Relaxed surfaces of DyNiSn4 (Cmmm)

Miller indices refer to the conventional cell with roughly a = 4.4 Å, b = 28.3 Å, c = 4.5 Å. A slab's termination, or an adsorbate's site, needn't be the most stable one. Unless it was free, the lattice is the bulk crystal's, which may come from another functional.

A (010) slab (2 Dy, 2 Ni and 8 Sn atoms), relaxed in r2SCAN with the first 6 atoms held:
12
Lattice="4.3731 0 0 0 4.4143 0 0 0 27.3064" pbc="T T F"
Sn 0 2.207 6.331
Sn 2.187 0 6.378
Ni 2.187 2.207 8.078
Sn 2.187 0 9.495
Sn 0 2.207 9.462
Ni 2.187 2.207 10.987
Sn 2.187 0 12.588
Sn 0 2.207 12.584
Dy 0 0 14.98
Sn 2.187 2.207 15.669
Sn 0 2.207 17.842
Dy 2.187 0 17.988

A (010) slab with O added as an adsorbate (4 Dy, 4 Ni, 1 O and 16 Sn atoms), relaxed in r2SCAN with the first 12 atoms held:
25
Lattice="4.3731 4.4143 0 -4.3731 4.4143 0 0 0 27.3064" pbc="T T F"
Sn 0 2.207 6.331
Sn 0 6.622 6.331
Sn -2.187 4.414 6.378
Sn 2.187 4.414 6.378
Ni -2.187 2.207 8.078
Ni 2.187 2.207 8.078
Sn 0 2.207 9.462
Sn -2.187 4.414 9.495
Sn 2.187 4.414 9.495
Sn 0 6.622 9.462
Ni -2.187 2.207 10.987
Ni 2.187 2.207 10.987
Sn 0.021 2.208 12.599
Sn -2.187 4.411 12.582
Sn 2.186 4.418 12.581
Sn -0.021 6.622 12.599
Dy -0.001 4.412 15.012
Dy 4.372 4.413 15.012
Sn 2.185 6.62 15.519
Sn -2.188 6.618 15.811
Sn -0.334 2.203 17.701
Sn 0.329 6.617 17.701
Dy 2.184 3.954 18.491
Dy -2.189 4.866 18.492
O -2.189 6.617 19.581

A (010) slab with O added as an adsorbate (4 Dy, 4 Ni, 1 O and 16 Sn atoms), relaxed in r2SCAN with the first 12 atoms held:
25
Lattice="4.3731 4.4143 0 -4.3731 4.4143 0 0 0 27.3064" pbc="T T F"
Sn 0 2.207 6.331
Sn 0 6.622 6.331
Sn -2.187 4.414 6.378
Sn 2.187 4.414 6.378
Ni -2.187 2.207 8.078
Ni 2.187 2.207 8.078
Sn 0 2.207 9.462
Sn -2.187 4.414 9.495
Sn 2.187 4.414 9.495
Sn 0 6.622 9.462
Ni -2.187 2.207 10.987
Ni 2.187 2.207 10.987
Sn 0 2.22 12.605
Sn -2.189 4.414 12.595
Sn 2.189 4.414 12.595
Sn 0 6.636 12.579
Dy 0 4.562 14.947
Dy 0 8.749 14.978
Sn -1.921 2.2 15.895
Sn 1.921 2.2 15.895
Sn 0 6.801 17.597
Dy -1.791 4.291 18.241
Dy 1.791 4.291 18.241
Sn 0 1.548 18.516
O 0 3.637 19.166

A (010) slab (4 Dy, 4 Ni and 16 Sn atoms), relaxed in r2SCAN with the first 12 atoms held:
24
Lattice="4.3731 4.4143 0 -4.3731 4.4143 0 0 0 27.3064" pbc="T T F"
Sn 0 2.207 6.331
Sn 0 6.622 6.331
Sn -2.187 4.414 6.378
Sn 2.187 4.414 6.378
Ni -2.187 2.207 8.078
Ni 2.187 2.207 8.078
Sn 0 2.207 9.462
Sn -2.187 4.414 9.495
Sn 2.187 4.414 9.495
Sn 0 6.622 9.462
Ni -2.187 2.207 10.987
Ni 2.187 2.207 10.987
Sn 0.001 2.207 12.596
Sn -2.187 4.413 12.594
Sn 2.186 4.415 12.594
Sn -0.001 6.621 12.596
Dy -0.001 4.414 14.99
Dy 4.372 4.414 14.99
Sn 2.186 2.206 15.682
Sn 2.186 6.621 15.68
Sn -0.003 2.206 17.851
Sn 0.002 6.621 17.851
Dy -2.187 4.415 17.998
Dy 2.186 4.412 17.998
